Relaxed crystal structures

KAg3HfS4 (P-43m), relaxed in r2SCAN:
{"group": "P-43m", "cell": {"a": 6.263}, "sites": [["K", "1a", 0, 0, 0], ["Ag", "3c", 0, 0.5, 0.5], ["Hf", "1b", 0.5, 0.5, 0.5], ["S", "4e", 0.2795, 0.2795, 0.2795]]}

KCu4S3 (P4/mmm), relaxed in r2SCAN:
{"group": "P4/mmm", "cell": {"a": 3.85, "c": 9.33}, "sites": [["K", "1a", 0, 0, 0], ["S", "1b", 0, 0, 0.5], ["S", "2h", 0.5, 0.5, 0.2062], ["Cu", "4i", 0, 0.5, 0.3402]]}

KCu2NbS4 (Ama2), relaxed in r2SCAN:
{"group": "Ama2", "cell": {"a": 7.448, "b": 18.425, "c": 5.503}, "sites": [["K", "4b", 0.75, 0.1787, 0.755], ["Nb", "4b", 0.25, 0.1112, 0.0069], ["Cu", "4a", 0, 0, 0.0267], ["Cu", "4b", 0.25, 0.1042, 0.5071], ["S", "8c", 1.0007, 0.1052, 0.2537], ["S", "4b", 0.25, 0.0059, 0.7719], ["S", "4b", 0.25, 0.2081, 0.7483]]}

KCu2VS4 (Ama2), relaxed in r2SCAN:
{"group": "Ama2", "cell": {"a": 7.342, "b": 17.981, "c": 5.368}, "sites": [["K", "4b", 0.75, 0.1824, 0.755], ["V", "4b", 0.25, 0.1094, -0.0043], ["Cu", "4a", 0, 0, 0.0134], ["Cu", "4b", 0.25, 0.1072, 0.4953], ["S", "8c", 0.007, 0.1085, 0.2307], ["S", "4b", 0.25, 0.0078, 0.7609], ["S", "4b", 0.25, 0.2063, 0.7598]]}

KCuMoS4 (I-4), relaxed in r2SCAN:
{"group": "I-4", "cell": {"a": 8.037, "c": 5.412}, "sites": [["Mo", "2a", 0, 0, 0], ["Cu", "2b", 0, 0, 0.5], ["K", "2c", 0, 0.5, 0.25], ["S", "8g", 0.1902, 0.1179, 0.2377]]}

KCuWS4 (I-4), relaxed in r2SCAN:
{"group": "I-4", "cell": {"a": 8.065, "c": 5.444}, "sites": [["W", "2a", 0, 0, 0], ["Cu", "2b", 0, 0, 0.5], ["K", "2c", 0, 0.5, 0.25], ["S", "8g", 0.1889, 0.119, 0.2365]]}

KCuMoS4 (P4/n), relaxed in r2SCAN:
{"group": "P4/n", "origin": 1, "cell": {"a": 8.177, "c": 5.442}, "sites": [["Mo", "2a", 0, 0, 0], ["Cu", "2b", 0, 0, 0.5], ["K", "2c", 0, 0.5, 0.1058], ["S", "8g", 0.1768, 0.1292, 0.2392]]}

KCuMoS4 (P4/nbm), relaxed in r2SCAN:
{"group": "P4/nbm", "origin": 1, "cell": {"a": 8.189, "c": 5.457}, "sites": [["K", "2b", 0, 0, 0.5], ["Mo", "2c", 0, 0.5, 0], ["Cu", "2d", 0, 0.5, 0.5], ["S", "8m", 0.1545, 0.6545, 0.2387]]}

KCuZrS3 (Cmcm), relaxed in r2SCAN:
{"group": "Cmcm", "cell": {"a": 3.753, "b": 14.105, "c": 9.808}, "sites": [["K", "4c", 0, 0.7442, 0.25], ["Cu", "4c", 0, 0.4655, 0.25], ["Zr", "4a", 0, 0, 0], ["S", "4c", 0, 0.0629, 0.25], ["S", "8f", 0, 0.3788, 0.0542]]}
